Relaxed surfaces of Nb (Im-3m)

Miller indices refer to the conventional cell with roughly a = 3.3 Å. A slab's termination, or an adsorbate's site, needn't be the most stable one. Unless it was free, the lattice is the bulk crystal's, which may come from another functional.

A (321) slab (Nb10), relaxed in r2SCAN:
10
Lattice="2.8599 0 0 -0.9533 7.1338 0 0 0 22.7232" pbc="T T F"
Nb 1.912 7.022 7.611
Nb -0.039 4.634 8.295
Nb 0.928 2.041 9.115
Nb 0.961 6.622 10.09
Nb 1.9 4.042 10.889
Nb 0.006 1.563 11.834
Nb -0.008 6.117 12.633
Nb 0.979 3.564 13.608
Nb 1.946 0.971 14.428
Nb 1.901 5.717 15.112

A (321) slab with F added as an adsorbate (FNb30), relaxed in r2SCAN with the first 15 atoms held:
31
Lattice="-3.8132 7.1338 0 -4.7665 -7.1338 0 0 0 22.7232" pbc="T T F"
Nb -5.714 -0.111 6.361
Nb -2.854 -0.111 6.361
Nb -3.808 7.022 6.361
Nb -4.806 -2.5 7.045
Nb -1.946 -2.5 7.045
Nb -2.899 4.634 7.045
Nb -3.839 -5.093 7.865
Nb -4.792 2.041 7.865
Nb -1.932 2.041 7.865
Nb -6.665 -0.511 8.84
Nb -3.805 -0.511 8.84
Nb -0.946 -0.511 8.84
Nb -5.726 -3.091 9.639
Nb -2.866 -3.091 9.639
Nb -3.819 4.042 9.639
Nb -4.765 -5.58 10.574
Nb -5.719 1.556 10.581
Nb -2.858 1.554 10.577
Nb -7.636 -1.019 11.386
Nb -4.774 -1.027 11.413
Nb -1.902 -1.016 11.387
Nb -3.792 -3.564 12.315
Nb -4.755 3.579 12.354
Nb -1.904 3.559 12.361
Nb -3.787 0.976 13.134
Nb -6.695 1.001 13.166
Nb -0.938 0.955 13.183
Nb -5.791 -1.425 13.932
Nb -2.884 -1.437 13.949
Nb -3.848 5.699 13.898
F -4.332 -1.759 15.446

A (321) slab with F added as an adsorbate (FNb30), relaxed in r2SCAN with the first 15 atoms held:
31
Lattice="-3.8132 7.1338 0 -4.7665 -7.1338 0 0 0 22.7232" pbc="T T F"
Nb -5.714 -0.111 6.361
Nb -2.854 -0.111 6.361
Nb -3.808 7.022 6.361
Nb -4.806 -2.5 7.045
Nb -1.946 -2.5 7.045
Nb -2.899 4.634 7.045
Nb -3.839 -5.093 7.865
Nb -4.792 2.041 7.865
Nb -1.932 2.041 7.865
Nb -6.665 -0.511 8.84
Nb -3.805 -0.511 8.84
Nb -0.946 -0.511 8.84
Nb -5.726 -3.091 9.639
Nb -2.866 -3.091 9.639
Nb -3.819 4.042 9.639
Nb -4.754 -5.563 10.603
Nb -5.698 1.558 10.584
Nb -2.843 1.566 10.582
Nb -7.636 -1.014 11.394
Nb -4.753 -1.014 11.381
Nb -1.923 -1.007 11.37
Nb -6.683 -3.533 12.316
Nb -4.768 3.581 12.333
Nb -3.777 -3.567 12.448
Nb -6.533 0.919 13.179
Nb -3.746 1.02 13.21
Nb -0.921 1.007 13.216
Nb -5.701 -1.419 13.848
Nb -3.863 5.655 13.832
Nb -2.823 -1.36 13.867
F -4.204 -4.93 14.241
